Relaxed point defects in LiCd2Al5Te10 (I-4)

Each is one defect in a periodic cell, named by the atoms that it adds and removes. Nearby atoms may have rearranged, and its site needn't be the most stable one. Unless it was free, the lattice is the bulk crystal's, which may come from another functional.

Al in place of one Cd atom (Al41Cd15Li8Te80, charge +1), relaxed in r2SCAN+rVV10:
144
Lattice="0 13.9255 -11.8003 13.9255 0 -11.8003 -13.9255 0 -11.8003" pbc="T T T"
Te 0.737 11.992 -31.133
Cd -4.097 12.546 -29.566
Cd 1.362 9.816 -29.451
Al 0.006 13.919 -29.492
Te -6.351 11.756 -28.002
Te 3.664 10.404 -27.898
Te -1.936 13.186 -27.873
Te -0.842 9.107 -27.846
Al -0.004 6.959 -26.567
Al 2.711 12.458 -26.593
Al -5.55 9.684 -26.531
Li 6.957 13.919 -26.534
Te -2.132 6.129 -25.261
Te 2.15 7.794 -25.279
Te -3.467 10.625 -25.228
Te 0.655 11.767 -25.19
Te 6.218 9.042 -25.122
Te -9.14 13.32 -25.084
Te 4.802 13.202 -25.012
Al -1.428 4.143 -23.694
Cd 2.85 5.577 -23.675
Cd -2.836 8.35 -23.675
Al 1.448 9.787 -23.743
Al -6.954 6.973 -23.601
Al 5.587 11.094 -23.555
Al 9.762 12.49 -23.568
Li 13.89 13.913 -23.586
Al 6.961 6.977 -23.55
Cd -8.336 11.065 -23.523
Al -4.147 12.504 -23.51
Te 0.601 4.786 -22.107
Te -0.542 9.158 -22.113
Te 3.467 10.459 -22.081
Te 2.157 0.656 -22.027
Te -3.297 3.476 -21.959
Te 5.021 6.21 -21.969
Te -5.006 7.709 -21.983
Te 8.914 7.711 -21.965
Te -10.616 10.453 -21.969
Te 7.663 11.781 -22.046
Te -2.165 13.268 -22.023
Te 11.679 13.251 -22.01
Te -6.121 11.788 -21.938
Al -4.236 5.56 -20.659
Al -9.679 8.369 -20.671
Al 1.41 2.715 -20.644
Li 0.007 6.966 -20.642
Al 4.308 8.359 -20.635
Al -1.401 11.213 -20.643
Al 12.508 11.199 -20.643
Te -4.848 0.807 -19.388
Te -9.11 13.093 -19.382
Te -0.732 1.933 -19.313
Te 3.49 3.657 -19.338
Te -6.302 4.794 -19.29
Te 7.618 4.791 -19.274
Te -7.614 9.126 -19.295
Te 6.343 9.142 -19.257
Te -3.486 10.274 -19.336
Te 10.423 10.276 -19.34
Te 0.753 11.983 -19.331
Te 4.794 13.081 -19.334
Te -2.18 6.367 -19.173
Te -11.743 7.563 -19.197
Te 2.203 7.603 -19.207
Cd 4.108 1.378 -17.787
Al -5.537 2.812 -17.808
Al 8.399 2.815 -17.787
Al -8.394 11.108 -17.824
Al 5.534 11.106 -17.762
Cd -4.079 12.567 -17.799
Li -6.963 6.963 -17.709
Li 6.969 6.952 -17.683
Cd -1.376 4.102 -17.625
Al -11.102 5.543 -17.605
Al 2.833 5.541 -17.62
Al -2.828 8.405 -17.599
Al 11.095 8.395 -17.612
Cd 1.372 9.834 -17.612
Te -7.562 2.185 -16.213
Te 6.358 2.164 -16.209
Te -6.36 11.779 -16.245
Te 1.968 0.716 -16.062
Te -3.662 3.482 -16.083
Te 10.273 3.497 -16.067
Te 0.849 4.829 -16.055
Te -9.122 6.32 -16.114
Te 4.795 6.3 -16.106
Te -4.825 7.65 -16.1
Te 9.132 7.624 -16.111
Te 3.651 10.43 -16.055
Te -1.929 13.183 -16.085
Te -13.079 4.818 -16.038
Te -0.842 9.101 -16.029
Al -2.722 1.413 -14.76
Al 11.218 1.415 -14.775
Al 0.005 6.958 -14.751
Al -5.542 9.747 -14.767
Li -6.962 0.008 -14.742
Al 5.557 4.231 -14.739
Al -8.373 4.254 -14.743
Al 2.718 12.517 -14.75
Te -2.141 6.116 -13.474
Te 2.145 7.787 -13.461
Te -0.655 2.176 -13.393
Te 13.267 2.162 -13.376
Te -10.445 3.312 -13.433
Te 3.487 3.252 -13.433
Te 7.7 5.026 -13.422
Te -6.237 5.085 -13.422
Te 6.222 8.904 -13.425
Te -3.455 10.613 -13.446
Te 0.656 11.752 -13.376
Te -4.786 0.625 -13.281
Te 9.136 0.623 -13.297
Al -1.432 4.142 -11.894
Cd 2.872 5.565 -11.88
Cd -2.85 8.324 -11.881
Al 1.44 9.777 -11.894
Li -0.004 0.014 -11.803
Al -9.787 1.427 -11.709
Al 4.147 1.423 -11.661
Cd -5.593 2.891 -11.727
Cd 8.353 2.884 -11.715
Te 0.61 4.78 -10.321
Te -0.605 9.143 -10.321
Te 2.162 0.653 -10.204
Te -3.312 3.48 -10.17
Te 5.034 6.218 -10.185
Te -7.806 2.148 -10.145
Te 6.128 2.157 -10.126
Al -6.962 0.006 -8.862
Li 0.002 6.961 -8.859
Al 6.903 0.013 -8.828
Al 1.406 2.729 -8.828
Al -4.239 5.548 -8.843
Te -4.823 0.848 -7.575
Te -0.745 1.937 -7.527
Te 3.495 3.661 -7.528
Te -2.172 6.362 -7.384
Cd 4.092 1.396 -5.953
Al 0.011 0.004 -5.907
Cd -1.372 4.102 -5.825
Te 1.934 0.739 -4.268

One Li vacancy (Al40Cd16Li7Te80, charge -1), relaxed in r2SCAN+rVV10:
143
Lattice="0 13.9255 -11.8003 13.9255 0 -11.8003 -13.9255 0 -11.8003" pbc="T T T"
Te 0.735 11.995 -31.124
Cd -4.104 12.554 -29.571
Cd 1.37 9.833 -29.426
Te -6.356 11.737 -28.01
Te 3.65 10.437 -27.868
Te -1.933 13.191 -27.882
Te -0.837 9.1 -27.837
Al 0.002 6.962 -26.531
Al -5.542 9.676 -26.528
Al 2.706 12.506 -26.543
Te -2.128 6.124 -25.24
Te 2.133 7.801 -25.241
Te 6.233 8.9 -25.229
Te -3.461 10.598 -25.217
Te 0.649 11.745 -25.165
Te -9.149 13.32 -25.092
Te 4.784 13.315 -25.083
Li 0.001 0.004 -23.599
Al -1.376 4.165 -23.643
Cd 2.769 5.573 -23.606
Al -6.938 6.966 -23.591
Al 6.938 6.959 -23.592
Cd -2.766 8.353 -23.606
Al 1.377 9.759 -23.643
Li 0.001 13.92 -23.6
Cd 5.567 11.047 -23.514
Cd -8.334 11.067 -23.53
Al -4.128 12.488 -23.514
Al 9.778 12.492 -23.512
Te 2.157 0.69 -22.019
Te -3.3 3.487 -21.962
Te 0.534 4.925 -21.993
Te 5.002 6.226 -21.98
Te -5 7.699 -21.98
Te 8.893 7.695 -21.979
Te -0.532 8.996 -21.992
Te 3.302 10.435 -21.963
Te -10.616 10.451 -21.974
Te -2.154 13.233 -22.019
Te 11.753 13.266 -22.022
Te -6.119 11.79 -21.944
Te 7.796 11.787 -21.942
Al 1.382 2.789 -20.687
Al -9.677 8.375 -20.66
Al -1.379 11.133 -20.688
Al -4.173 5.581 -20.614
Al 4.174 8.342 -20.613
Al 12.513 11.209 -20.641
Te -4.827 0.843 -19.356
Te -9.101 13.093 -19.359
Te 4.828 13.082 -19.356
Te -0.736 1.961 -19.322
Te 3.476 3.661 -19.338
Te -6.273 4.807 -19.282
Te 7.622 4.789 -19.278
Te -2.036 6.428 -19.308
Te 2.037 7.496 -19.309
Te -7.62 9.136 -19.278
Te 6.275 9.118 -19.283
Te -3.473 10.263 -19.338
Te 10.436 10.272 -19.328
Te 0.737 11.963 -19.321
Te -11.744 7.572 -19.187
Cd 4.085 1.397 -17.786
Al -5.526 2.835 -17.786
Al 8.397 2.815 -17.788
Al -8.396 11.11 -17.788
Al 5.527 11.091 -17.786
Cd -4.083 12.528 -17.787
Al -0.003 0.024 -17.71
Cd -1.39 4.194 -17.694
Al 2.797 5.586 -17.657
Li -6.957 6.963 -17.7
Li 6.958 6.963 -17.701
Al -2.797 8.338 -17.657
Cd 1.391 9.73 -17.695
Al 0.004 13.9 -17.71
Al -11.109 5.533 -17.607
Al 11.11 8.392 -17.607
Te -7.568 2.187 -16.209
Te 6.353 2.179 -16.218
Te -6.351 11.745 -16.218
Te 1.939 0.727 -16.073
Te -3.636 3.501 -16.083
Te 10.276 3.487 -16.068
Te 0.839 4.83 -16.06
Te -9.131 6.303 -16.124
Te 4.782 6.314 -16.136
Te -4.782 7.611 -16.135
Te 9.132 7.622 -16.124
Te -0.837 9.091 -16.061
Te 3.637 10.424 -16.083
Te -1.937 13.197 -16.072
Te -13.086 4.824 -16.038
Li -6.961 -0.001 -14.751
Li 6.964 -0.001 -14.751
Al -2.713 1.42 -14.772
Al 5.544 4.257 -14.758
Al 0.001 6.961 -14.77
Al -5.544 9.668 -14.757
Al 2.714 12.504 -14.772
Al 11.221 1.419 -14.743
Al -8.383 4.248 -14.728
Te -2.138 6.123 -13.463
Te 2.138 7.8 -13.464
Te -0.658 2.168 -13.377
Te 13.278 2.18 -13.364
Te -10.464 3.326 -13.418
Te 3.475 3.313 -13.433
Te -6.228 5.028 -13.419
Te 7.691 5.024 -13.428
Te 6.228 8.896 -13.418
Te -3.475 10.612 -13.432
Te 0.659 11.756 -13.377
Te -4.775 0.605 -13.291
Te 9.143 0.61 -13.283
Al -1.429 4.145 -11.894
Cd 2.871 5.593 -11.876
Cd -2.87 8.332 -11.875
Al 1.429 9.778 -11.894
Al -9.796 1.436 -11.715
Al 4.148 1.434 -11.712
Cd -5.59 2.859 -11.73
Cd 8.36 2.878 -11.714
Te 0.61 4.781 -10.314
Te -0.609 9.142 -10.313
Te 2.174 0.659 -10.222
Te -3.308 3.472 -10.172
Te 5.033 6.228 -10.178
Te -7.805 2.135 -10.144
Te 6.131 2.139 -10.142
Al -6.962 0 -8.853
Al -4.247 5.549 -8.86
Li 0.001 6.962 -8.85
Al 6.963 0 -8.846
Al 1.413 2.715 -8.84
Te -4.823 0.832 -7.557
Te -0.733 1.93 -7.522
Te 3.49 3.653 -7.527
Te -2.18 6.353 -7.387
Cd 4.104 1.372 -5.97
Cd -1.37 4.093 -5.825
Te 1.934 0.734 -4.282
